Relaxed structures: P6/mmm YB2(10-10) on P63/mmc CrSb(10-10)

7 cells of YB2(10-10) on 4 of CrSb(10-10), with [1-21-6] along [1-210]; the film is strained by +4.2% and −1.3% in the plane and −0.3% along its normal. The learned potential PET-MAD placed the film on the substrate, for up to three pairs of terminations. DFT then relaxed up to 6 Å on each side of the interface, with the rest of the substrate held and the rest of the film rigid, and the same atoms of each slab alone.

The strained slab of P6/mmm YB2(10-10) alone (70 B and 35 Y atoms), relaxed in r2SCAN+rVV10:
105
Lattice="8.3219 0 0 0 11.0019 0 0 0 26.88" pbc="T T F"
B 1.253 1.538 6.75
B 7.42 7.213 6.755
B 0.645 0.147 6.939
B 8.02 8.608 6.933
B 4.329 9.872 7.292
B 5.428 1.866 7.373
B 3.23 6.877 7.373
B 4.886 0.35 7.75
B 3.773 8.393 7.751
B 0.169 9.876 7.831
B 5.973 3.201 8.009
B 2.685 5.542 8.008
B 1.277 1.979 8.194
B 7.38 6.759 8.193
Y 0.168 4.371 8.449
Y 3.522 2.936 8.496
Y 5.134 5.806 8.498
Y 7.327 1.118 8.696
Y 1.33 7.626 8.694
Y 6.186 9.017 8.695
Y 2.475 10.726 8.698
B 4.921 0.397 9.715
B 6.101 3.526 9.694
B 2.556 5.216 9.694
B 3.737 8.345 9.715
B 0.168 9.873 9.713
B 1.339 2.085 9.817
B 7.318 6.656 9.816
B 5.519 1.976 10.641
B 3.139 6.766 10.641
B 4.329 9.872 10.638
B 0.757 0.453 10.696
B 1.939 3.615 10.651
B 6.718 5.127 10.652
B 7.901 8.29 10.696
Y 4.328 4.371 11.547
Y 3.16 1.25 11.558
Y 7.879 2.821 11.568
Y 0.779 5.921 11.568
Y 5.498 7.493 11.557
Y 1.96 9.085 11.564
Y 6.697 10.658 11.564
B 0.762 0.442 12.518
B 5.518 2.014 12.518
B 1.951 3.585 12.518
B 6.706 5.157 12.518
B 3.14 6.729 12.518
B 7.895 8.301 12.518
B 4.329 9.872 12.518
B 4.922 0.442 13.479
B 1.355 2.014 13.479
B 6.111 3.586 13.479
B 2.544 5.157 13.479
B 7.3 6.729 13.479
B 3.733 8.301 13.479
B 0.167 9.873 13.479
Y 7.3 1.227 14.422
Y 3.733 2.798 14.422
Y 0.167 4.37 14.422
Y 4.922 5.942 14.422
Y 1.355 7.514 14.422
Y 6.111 9.085 14.422
Y 2.544 10.657 14.422
B 4.923 0.441 15.362
B 1.357 2.013 15.362
B 6.112 3.585 15.362
B 2.546 5.156 15.362
B 7.301 6.728 15.362
B 3.735 8.3 15.362
B 0.168 9.871 15.362
B 0.763 0.444 16.298
B 5.518 2.016 16.298
B 1.951 3.587 16.298
B 6.707 5.159 16.298
B 3.14 6.731 16.298
B 7.896 8.302 16.298
B 4.329 9.874 16.298
Y 3.142 1.228 17.289
Y 7.897 2.799 17.289
Y 4.33 4.371 17.289
Y 0.764 5.943 17.289
Y 5.519 7.514 17.289
Y 1.953 9.086 17.289
Y 6.708 10.658 17.289
B 0.762 0.445 18.228
B 5.518 2.017 18.228
B 1.951 3.588 18.228
B 6.706 5.16 18.228
B 3.14 6.732 18.228
B 7.895 8.303 18.228
B 4.329 9.875 18.228
B 4.925 0.442 19.104
B 1.358 2.014 19.104
B 6.114 3.585 19.104
B 2.547 5.157 19.104
B 7.303 6.729 19.104
B 3.736 8.301 19.104
B 0.17 9.872 19.104
Y 7.3 1.228 20.175
Y 3.734 2.8 20.175
Y 0.167 4.372 20.175
Y 4.923 5.943 20.175
Y 1.356 7.515 20.175
Y 6.111 9.087 20.175
Y 2.545 10.659 20.175

The interface (70 B, 32 Cr, 32 Sb and 35 Y atoms), relaxed in r2SCAN+rVV10:
169
Lattice="8.3219 0 0 0 11.0019 0 0 0 43.2" pbc="T T F"
Sb 0 1.375 7.34
Sb 4.161 1.375 7.34
Sb 0 6.876 7.34
Sb 4.161 6.876 7.34
Cr 2.08 0 8.541
Cr 6.241 0 8.541
Cr 2.08 2.751 8.541
Cr 6.241 2.751 8.541
Cr 2.08 5.501 8.541
Cr 6.241 5.501 8.541
Cr 2.08 8.251 8.541
Cr 6.241 8.251 8.541
Sb 0 4.126 9.742
Sb 4.161 4.126 9.742
Sb 0 9.627 9.742
Sb 4.161 9.627 9.742
Sb 2.08 1.375 10.943
Sb 6.241 1.375 10.943
Sb 2.08 6.876 10.943
Sb 6.241 6.876 10.943
Cr 0 0 12.144
Cr 4.161 0 12.144
Cr 0 2.751 12.144
Cr 4.161 2.751 12.144
Cr 0 5.501 12.144
Cr 4.161 5.501 12.144
Cr 0 8.251 12.144
Cr 4.161 8.251 12.144
Sb 2.08 4.126 13.345
Sb 6.241 4.126 13.345
Sb 2.08 9.627 13.345
Sb 6.241 9.627 13.345
Sb 0 1.375 14.546
Sb 4.161 1.375 14.546
Sb 0 6.876 14.546
Sb 4.161 6.876 14.546
Cr 2.08 0.001 15.719
Cr 6.242 2.75 15.719
Cr 2.084 2.76 15.729
Cr 6.243 5.518 15.74
Cr 2.078 8.234 15.74
Cr 6.238 10.992 15.729
Cr 2.081 5.512 15.758
Cr 6.241 8.24 15.758
Sb 8.309 4.136 16.923
Sb 4.177 4.151 16.926
Sb 0.013 9.616 16.924
Sb 4.145 9.601 16.924
Sb 6.245 1.329 18.099
Sb 2.076 1.422 18.099
Sb 2.075 6.868 18.19
Sb 6.246 6.885 18.191
Cr 4.044 0.043 19.291
Cr 8.318 0.065 19.316
Cr 0.003 2.686 19.315
Cr 4.278 2.707 19.294
Cr 0.044 5.496 19.394
Cr 4.229 5.512 19.422
Cr 4.09 8.242 19.42
Cr 8.28 8.257 19.395
Sb 6.134 9.802 20.349
Sb 2.186 3.945 20.351
Sb 6.408 4.04 20.651
Sb 1.915 9.721 20.654
Y 0.013 1.38 22.711
Y 4.405 3.082 22.736
Y 3.944 10.672 22.724
Y 5.862 6.239 22.779
Y 2.473 7.524 22.779
Y 0.984 4.6 22.919
Y 7.359 9.164 22.911
B 5.991 0.639 24.021
B 2.329 2.139 24.026
B 3.558 5.311 24.002
B 0.003 6.885 23.996
B 4.766 8.458 24.002
B 7.143 3.698 24.095
B 1.179 10.079 24.096
B 1.801 0.587 24.817
B 6.523 2.185 24.814
B 2.934 3.743 24.87
B 7.682 5.317 24.862
B 4.165 6.886 24.874
B 0.645 8.455 24.863
B 5.392 10.027 24.869
Y 4.163 1.384 25.749
Y 5.33 4.527 25.743
Y 2.996 9.246 25.742
Y 0.602 2.93 25.776
Y 1.783 6.096 25.759
Y 6.545 7.676 25.758
Y 7.721 10.844 25.774
B 1.794 0.583 26.747
B 6.533 2.187 26.748
B 2.963 3.742 26.742
B 7.712 5.31 26.747
B 4.164 6.886 26.738
B 0.616 8.461 26.747
B 5.364 10.029 26.741
B 5.942 0.598 27.684
B 2.385 2.173 27.685
B 7.128 3.753 27.677
B 3.566 5.316 27.68
B 0.003 6.886 27.673
B 4.761 8.456 27.679
B 1.199 10.02 27.676
Y 0.002 1.385 28.619
Y 4.758 2.956 28.619
Y 1.191 4.528 28.619
Y 5.947 6.1 28.619
Y 2.38 7.671 28.619
Y 7.135 9.243 28.619
Y 3.569 10.815 28.619
B 5.948 0.6 29.562
B 2.381 2.171 29.562
B 7.137 3.743 29.562
B 3.57 5.315 29.562
B 0.004 6.887 29.562
B 4.759 8.458 29.562
B 1.192 10.03 29.562
B 1.786 0.6 30.522
B 6.541 2.172 30.522
B 2.975 3.744 30.522
B 7.73 5.315 30.522
B 4.163 6.887 30.522
B 0.597 8.459 30.522
B 5.352 10.031 30.522
Y 4.165 1.385 31.468
Y 0.598 2.957 31.468
Y 5.353 4.529 31.468
Y 1.787 6.1 31.468
Y 6.542 7.672 31.468
Y 2.976 9.244 31.468
Y 7.731 10.815 31.468
B 1.788 0.6 32.395
B 6.543 2.171 32.395
B 2.977 3.743 32.395
B 7.732 5.315 32.395
B 4.165 6.886 32.395
B 0.599 8.458 32.395
B 5.354 10.03 32.395
B 5.949 0.602 33.335
B 2.382 2.174 33.335
B 7.138 3.746 33.335
B 3.571 5.317 33.335
B 0.005 6.889 33.335
B 4.76 8.461 33.335
B 1.194 10.033 33.335
Y 0.008 1.386 34.319
Y 4.763 2.958 34.319
Y 1.197 4.53 34.319
Y 5.952 6.101 34.319
Y 2.386 7.673 34.319
Y 7.141 9.245 34.319
Y 3.574 10.816 34.319
B 5.952 0.601 35.333
B 2.385 2.172 35.333
B 7.141 3.744 35.333
B 3.574 5.316 35.333
B 0.007 6.887 35.333
B 4.763 8.459 35.333
B 1.196 10.031 35.333
B 1.79 0.601 35.798
B 6.546 2.172 35.798
B 2.979 3.744 35.798
B 7.735 5.316 35.798
B 4.168 6.887 35.798
B 0.602 8.459 35.798
B 5.357 10.031 35.798

The strained slab of P6/mmm YB2(10-10) alone (70 B and 35 Y atoms), relaxed in r2SCAN+rVV10:
105
Lattice="8.3219 0 0 0 11.0019 0 0 0 26.88" pbc="T T F"
Y 8.319 1.39 7.041
Y 4.753 2.962 7.041
Y 1.186 4.533 7.041
Y 5.942 6.105 7.041
Y 2.375 7.677 7.041
Y 7.13 9.248 7.041
Y 3.564 10.82 7.041
B 5.941 0.604 8.058
B 2.375 2.175 8.058
B 7.13 3.747 8.058
B 3.564 5.319 8.058
B 8.319 6.891 8.058
B 4.752 8.462 8.058
B 1.186 10.034 8.058
B 1.78 0.604 8.938
B 6.536 2.175 8.938
B 2.969 3.747 8.938
B 7.725 5.319 8.938
B 4.158 6.891 8.938
B 0.592 8.462 8.938
B 5.347 10.034 8.938
Y 4.158 1.389 9.864
Y 0.592 2.961 9.864
Y 5.347 4.533 9.864
Y 1.781 6.104 9.864
Y 6.536 7.676 9.864
Y 2.969 9.248 9.864
Y 7.725 10.82 9.864
B 1.78 0.604 10.836
B 6.536 2.175 10.836
B 2.969 3.747 10.836
B 7.725 5.319 10.836
B 4.158 6.891 10.836
B 0.592 8.462 10.836
B 5.347 10.034 10.836
B 5.941 0.604 11.777
B 2.375 2.175 11.777
B 7.13 3.747 11.777
B 3.564 5.319 11.777
B 8.319 6.891 11.777
B 4.753 8.462 11.777
B 1.186 10.034 11.777
Y 8.319 1.389 12.727
Y 4.752 2.961 12.727
Y 1.186 4.532 12.727
Y 5.941 6.104 12.727
Y 2.375 7.676 12.727
Y 7.13 9.248 12.727
Y 3.563 10.819 12.727
B 5.942 0.604 13.67
B 2.376 2.176 13.67
B 7.131 3.748 13.67
B 3.565 5.319 13.67
B 8.32 6.891 13.67
B 4.754 8.463 13.67
B 1.187 10.034 13.67
B 1.78 0.605 14.63
B 6.536 2.176 14.63
B 2.969 3.748 14.63
B 7.724 5.32 14.63
B 4.158 6.892 14.63
B 0.591 8.463 14.63
B 5.347 10.035 14.63
Y 4.159 1.39 15.576
Y 0.593 2.961 15.576
Y 5.348 4.533 15.576
Y 1.781 6.105 15.576
Y 6.537 7.676 15.576
Y 2.97 9.248 15.576
Y 7.726 10.82 15.576
B 1.782 0.604 16.503
B 6.538 2.176 16.503
B 2.971 3.747 16.503
B 7.726 5.319 16.503
B 4.16 6.891 16.503
B 0.594 8.463 16.503
B 5.349 10.034 16.503
B 5.943 0.607 17.443
B 2.377 2.179 17.443
B 7.132 3.75 17.443
B 3.566 5.322 17.443
B -0.001 6.894 17.443
B 4.755 8.465 17.443
B 1.188 10.037 17.443
Y 0.002 1.391 18.427
Y 4.758 2.962 18.427
Y 1.191 4.534 18.427
Y 5.947 6.106 18.427
Y 2.38 7.678 18.427
Y 7.135 9.249 18.427
Y 3.569 10.821 18.427
B 5.946 0.605 19.441
B 2.38 2.177 19.441
B 7.135 3.748 19.441
B 3.568 5.32 19.441
B 0.002 6.892 19.441
B 4.757 8.463 19.441
B 1.191 10.035 19.441
B 1.785 0.605 19.905
B 6.54 2.177 19.905
B 2.974 3.748 19.905
B 7.729 5.32 19.905
B 4.163 6.892 19.905
B 0.596 8.463 19.905
B 5.351 10.035 19.905
